Relaxed structures from a DFT study of a recoiling O atom in MgO (Fm-3m); bonded to 6 Mg, 184-atom cell at 0 K, 44° from pointing at a bonded neighbour, on a line that passes 0.2 Å from the O atom 3.0 Å ahead

They can include metastable forms, forms that only their symmetry keeps from distorting, and reference structures, such as a clean host or a free molecule. Many lattices were held, and may come from another functional. Learned potentials proposed many of the starting structures, and made any amorphous part.

A supercell after a recoil (92 Mg and 92 O atoms), relaxed in r2SCAN:
184
Lattice="-10.4877 4.1951 6.2926 2.0975 2.0975 12.5853 0 12.5853 4.1951" pbc="T T T"
Mg 0.035 2.144 2.089
O -2.052 2.153 2.088
O 0.034 4.249 2.087
O -4.143 2.184 4.189
Mg -2.021 2.174 4.198
O 0.066 2.172 4.2
Mg -4.145 4.247 4.181
O -2.043 4.251 4.189
Mg 0.055 4.251 4.19
O -4.145 6.318 4.162
Mg -2.046 6.34 4.185
O 0.048 6.345 4.191
O -2.044 8.44 4.182
Mg 0.049 8.439 4.19
O 0.052 10.535 4.188
Mg -4.164 10.52 6.136
O -4.156 8.359 6.205
O -2.037 2.169 6.301
Mg 0.056 2.155 6.297
Mg -10.439 4.245 6.287
O -8.346 4.232 6.273
Mg -6.25 4.242 6.281
O -4.145 4.245 6.286
Mg -2.041 4.249 6.29
O 0.055 4.252 6.291
Mg -8.351 6.333 6.258
O -6.249 6.321 6.266
Mg -4.15 6.316 6.254
O -2.046 6.338 6.287
Mg 0.047 6.344 6.286
Mg -6.259 8.424 6.27
Mg -2.065 8.436 6.281
O 0.047 8.442 6.287
O -2.058 10.534 6.294
Mg 0.059 10.534 6.276
O -4.147 12.625 6.294
Mg -2.049 12.634 6.304
O 0.048 12.624 6.284
O -4.557 10.133 7.975
O 0.057 2.153 8.39
Mg -8.345 4.229 8.382
O -6.241 4.232 8.383
Mg -4.142 4.241 8.391
O -2.042 4.249 8.388
Mg 0.053 4.246 8.385
Mg -6.261 6.313 8.377
O -4.147 6.305 8.383
Mg -2.036 6.333 8.384
O 0.05 6.343 8.383
Mg -4.159 8.295 8.366
Mg -8.372 8.424 8.374
O -6.324 8.361 8.373
O -2.056 8.449 8.382
Mg 0.061 8.43 8.383
O -8.383 10.537 8.38
Mg -6.394 10.525 8.366
O 0.092 10.539 8.387
Mg -1.895 10.552 8.398
Mg -8.351 12.646 8.383
O -6.235 12.625 8.384
O -1.967 12.715 8.394
Mg 0.079 12.667 8.392
Mg -4.129 12.781 8.401
Mg -6.253 14.742 8.383
O -3.732 10.942 8.793
Mg -6.243 4.246 10.483
O -4.143 4.249 10.49
Mg -2.046 4.247 10.48
O 0.047 4.246 10.48
Mg -8.335 6.349 10.503
O -6.234 6.338 10.492
Mg -4.142 6.333 10.495
O -2.05 6.348 10.479
Mg 0.048 6.343 10.482
Mg -6.247 8.437 10.464
O -4.145 8.45 10.472
O 0.055 8.437 10.479
O -8.343 8.453 10.49
Mg -2.043 8.459 10.484
Mg -8.352 10.542 10.494
O -6.234 10.539 10.473
Mg 0.078 10.546 10.513
O -8.337 12.633 10.48
Mg -6.225 12.639 10.485
Mg -2.034 12.647 10.495
O 0.073 12.647 10.496
Mg -8.337 14.728 10.478
O -6.245 14.737 10.479
Mg -4.139 14.758 10.511
O -1.965 10.546 10.563
Mg -4.132 10.551 10.631
O -4.136 12.715 10.562
Mg -4.148 4.243 12.582
O -2.049 4.246 12.577
Mg 0.046 4.243 12.577
O -8.332 6.348 12.585
Mg -6.24 6.343 12.582
O -4.143 6.341 12.581
Mg -2.046 6.344 12.576
O 0.045 6.342 12.575
Mg -8.338 8.443 12.582
O -6.239 8.443 12.576
Mg -4.144 8.428 12.59
O -2.049 8.436 12.583
Mg 0.05 8.439 12.578
O -8.342 10.541 12.58
Mg -6.254 10.539 12.59
O -4.142 10.54 12.618
Mg -2.016 10.543 12.604
O 0.074 10.539 12.604
Mg -8.34 12.637 12.578
O -6.246 12.635 12.584
O -2.035 12.646 12.6
Mg 0.059 12.641 12.587
Mg -4.138 12.665 12.604
O -8.338 14.73 12.576
Mg -6.242 14.731 12.58
Mg -2.04 14.74 12.587
O -4.142 14.755 12.603
Mg -2.048 4.254 14.664
Mg -8.338 6.343 14.679
O -6.242 6.341 14.674
Mg -4.146 6.338 14.675
O -2.049 6.338 14.668
Mg 0.045 6.345 14.673
O -8.34 8.441 14.675
Mg -6.245 8.438 14.673
O -4.149 8.433 14.672
Mg -2.048 8.431 14.67
O 0.049 8.439 14.675
Mg -8.343 10.536 14.676
O -6.25 10.535 14.672
Mg -4.149 10.534 14.679
O -2.044 10.533 14.676
Mg 0.057 10.538 14.681
O -8.343 12.634 14.671
Mg -6.251 12.636 14.671
O -4.15 12.64 14.676
Mg -2.045 12.639 14.673
O 0.056 12.638 14.68
Mg -8.329 14.732 14.681
O -6.244 14.735 14.677
Mg -4.146 14.742 14.682
O -2.045 14.739 14.679
Mg 0.05 14.734 14.678
O -8.332 16.828 14.688
Mg -2.054 10.506 16.747
O -6.268 12.635 16.748
Mg -4.178 12.629 16.748
O -2.052 12.632 16.735
O -8.342 6.341 16.773
Mg -6.248 6.338 16.767
O -4.15 6.338 16.767
Mg -8.348 8.438 16.767
O -6.251 8.433 16.764
Mg -4.152 8.431 16.761
O -8.349 10.533 16.767
Mg -6.254 10.533 16.762
O -4.159 10.524 16.751
Mg -8.346 12.633 16.767
Mg 0.061 12.634 16.763
O -8.334 14.734 16.781
Mg -6.245 14.734 16.773
O -4.146 14.736 16.769
Mg -2.05 14.743 16.763
O 0.045 14.729 16.778
Mg -8.332 16.833 16.784
O -6.24 16.83 16.778
Mg -6.272 12.629 18.837
O -4.228 12.624 18.79
O -8.356 8.435 18.86
Mg -8.349 10.531 18.865
O -6.267 10.53 18.851
O -8.348 12.633 18.866
Mg -8.336 14.734 18.879
O -6.249 14.734 18.874
Mg -4.15 14.715 18.869
O -8.334 16.834 18.877
Mg -6.242 16.828 18.87
O -4.144 16.825 18.873
Mg -8.353 12.637 20.966
O -8.338 14.735 20.975
Mg -8.34 16.832 20.969
O -6.244 16.828 20.966
